Relaxed structures: CoSi2 on CdS(000-1)

The contact is strained to fit the semiconductor's face, in one or more orientations, and the learned potential PET-MAD chose the terminations. DFT then relaxed each cell, with the semiconductor's middle held.

A periodic cell with two interfaces (Cd42Co33S49Si56), relaxed in r2SCAN:
180
Lattice="-4.1703 7.2232 0 -8.3407 -7.2232 0 1.4274 -3.7997 37.8927" pbc="T T T"
Cd -8.341 -2.408 1.277
Cd -4.17 -2.408 1.277
Cd -10.426 1.204 1.277
Cd -6.255 1.204 1.277
Cd -2.085 1.204 1.277
Cd -4.17 4.816 1.277
S -8.341 -7.223 2.111
S -10.426 -3.612 2.111
S -6.255 -3.612 2.111
S -8.341 0 2.111
S -4.17 0 2.111
S -6.255 3.612 2.111
Cd -8.341 -7.223 4.666
Cd -10.426 -3.612 4.666
Cd -6.255 -3.612 4.666
Cd -8.341 0 4.666
Cd -4.17 0 4.666
Cd -6.255 3.612 4.666
S -6.256 -6.019 5.5
S -8.341 -2.408 5.5
S -4.17 -2.408 5.5
S -6.255 1.204 5.5
S -2.085 1.204 5.5
S -4.17 4.816 5.5
Cd -6.241 -6.002 8.026
Cd -4.185 -2.412 8.025
Cd -2.076 1.192 8.029
Cd -4.167 4.807 8.03
Cd -8.352 -2.362 8.071
Cd -6.298 1.141 8.061
S -10.434 -3.629 8.841
S -6.267 3.589 8.769
S -8.322 -7.228 8.883
S -6.258 -3.605 8.88
S -4.151 -0.013 8.851
S -8.401 0.023 8.98
Cd -6.261 3.509 11.281
Cd -8.249 -7.43 11.38
Cd -10.458 -3.665 11.382
Cd -6.255 -3.641 11.42
Cd -4.066 -0.12 11.394
Cd -8.51 0.097 11.61
S -8.364 -2.405 12.041
S -6.184 1.09 12.002
S -4.23 4.67 12.239
S -4.099 -2.485 12.282
S -1.982 1.168 12.306
S -6.497 -5.894 12.607
Co -8.658 -6.426 14.003
Co -7.695 -2.826 14.125
Co -6.527 0.736 14.136
Co -5.317 4.296 14.185
Si -3.364 -2.329 14.496
Si -2.485 1.35 14.548
Si -9.728 -2.217 14.704
Si -8.547 1.322 14.679
Co -6.613 -5.283 14.839
Si -8.775 -4.502 15.232
Si -1.387 -0.911 15.199
Si -6.54 2.698 15.329
Si -7.588 -0.925 15.352
Co -3.532 -0.299 15.596
Co -2.54 3.341 15.602
Co -4.543 -3.919 15.666
Co -9.757 -0.262 15.713
Si -7.74 -6.916 16.075
Si -6.638 -3.159 16.084
Si -5.608 0.383 16.171
Si -4.591 3.979 16.233
Si -4.551 -1.944 16.815
Si -10.837 -1.923 16.924
Si -3.544 1.671 16.855
Si -5.555 -5.562 16.986
Co -7.673 -4.902 17.209
Co -0.443 -1.26 17.328
Co -6.629 -1.277 17.425
Co -5.619 2.33 17.427
Si -9.815 -4.188 17.64
Si -2.557 -0.574 17.65
Si -3.568 -4.191 17.716
Si -8.763 -0.593 17.735
Si -8.757 -6.506 18.485
Si -7.688 -2.97 18.508
Si -1.462 -2.909 18.569
Si -6.627 0.667 18.614
Co -9.808 -2.253 18.904
Co -3.602 -2.232 18.875
Co -2.536 1.413 18.856
Co -4.577 -5.866 18.963
Si -7.779 -8.798 19.38
Si -6.726 -5.2 19.352
Si -5.692 -1.568 19.477
Si -4.651 2.051 19.466
Si -3.556 -0.261 20.02
Si -5.664 -7.515 20.135
Si -4.614 -3.892 20.121
Si -2.545 3.353 20.097
Co -7.8 -6.843 20.557
Co -6.749 -3.259 20.607
Co -4.653 4.028 20.646
Co -5.632 0.384 20.72
Si -2.611 -2.519 20.946
Si -1.567 1.097 20.924
Si -8.854 -2.541 20.969
Si -7.775 1.063 21.005
Si -7.81 -4.901 21.803
Si -6.722 -1.303 21.873
Si -0.511 -1.228 21.889
Si -5.673 2.372 21.909
Co -9.927 -4.186 22.136
Co -2.665 -0.518 22.087
Co -3.638 -4.179 22.168
Co -8.844 -0.592 22.166
Si -6.802 -7.146 22.602
Si -5.782 -3.575 22.643
Si -3.689 3.758 22.683
Si -4.769 0.13 22.793
Si -3.645 -2.192 23.238
Si -4.69 -5.854 23.305
Si -9.933 -2.23 23.304
Si -2.644 1.41 23.297
Co -6.884 -5.218 23.857
Co -5.733 -1.652 23.924
Co -7.859 -8.732 23.971
Co -4.708 2.144 24.003
Si -9.034 -4.469 24.309
Si -2.705 -4.394 24.322
Si -7.91 -0.973 24.289
Si -1.744 -0.798 24.3
Si -5.917 0.444 25.024
Si -6.342 -3.483 25.199
Si -7.418 -6.922 25.318
Si -0.233 -3.213 25.329
Co -3.922 -6.091 25.37
Co -3.4 -2.312 25.399
Co -9.466 -2.382 25.453
Co -2.3 1.301 25.45
S -4.523 -4.087 26.319
S -4.2 -0.191 26.33
S -5.514 -7.472 26.412
S -2.645 3.37 26.489
S -7.629 -2.753 26.745
S -8.88 -6.308 26.788
S -1.726 -2.612 26.809
Cd -2.723 -3.837 28.926
Cd -4.834 -0.274 28.883
Cd -4.905 -7.404 28.988
Cd -7.004 -3.836 29
Cd -0.695 -0.312 29.007
Cd -2.737 3.345 29.074
S -2.746 -6.253 29.738
S -4.838 -2.657 29.806
S -6.958 -6.2 29.87
S -0.625 -2.651 29.919
S -9.065 -2.564 29.891
S -2.782 0.935 29.858
Cd -6.913 -6.207 32.392
Cd -2.743 -6.207 32.392
Cd -8.999 -2.596 32.392
Cd -4.828 -2.596 32.392
Cd -0.658 -2.596 32.392
Cd -2.743 1.016 32.392
S -4.828 -7.411 33.227
S -6.913 -3.8 33.227
S -2.743 -3.8 33.227
S -4.828 -0.188 33.227
S -0.658 -0.188 33.227
S -2.743 3.424 33.227
Cd -4.828 -7.411 35.781
Cd -6.913 -3.8 35.781
Cd -2.743 -3.8 35.781
Cd -4.828 -0.188 35.781
Cd -0.658 -0.188 35.781
Cd -2.743 3.424 35.781
S -6.913 -6.207 36.616
S -2.743 -6.207 36.616
S -8.999 -2.596 36.616
S -4.828 -2.596 36.616
S -0.658 -2.596 36.616
S -2.743 1.016 36.616
